Relaxed point defects in HoCuPtSi2 (P4/nmm)

Each is one defect in a periodic cell, named by the atoms that it adds and removes. Nearby atoms may have rearranged, and its site needn't be the most stable one. Unless it was free, the lattice is the bulk crystal's, which may come from another functional.

One interstitial H atom (Cu4HHo4Pt4Si8), relaxed in PBEsol with the lattice free:
21
Lattice="-4.0021 -3.9924 0.0013 0 7.9849 0 0.0033 19.9622 -10.1474" pbc="T T T"
Cu -0.986 20.959 -10.138
Cu -0.986 24.942 -10.138
Si -0.945 18.958 -8.816
Si -1.075 22.951 -8.816
H -2.773 18.958 -8.621
Ho -3.007 12.979 -7.733
Ho -3.007 16.953 -7.733
Pt -0.994 14.966 -6.427
Pt -0.992 18.958 -6.409
Si -0.999 8.972 -5.065
Si -3.001 10.973 -5.071
Si -0.999 12.974 -5.065
Si -2.99 14.966 -5.072
Pt -3 4.989 -3.715
Pt -3 8.972 -3.715
Ho -0.995 6.981 -2.403
Ho -1.003 10.973 -2.412
Si -2.994 1.011 -1.325
Si -2.994 4.966 -1.325
Cu -3.065 -1.004 -0.078
Cu -3.006 2.988 -0.024
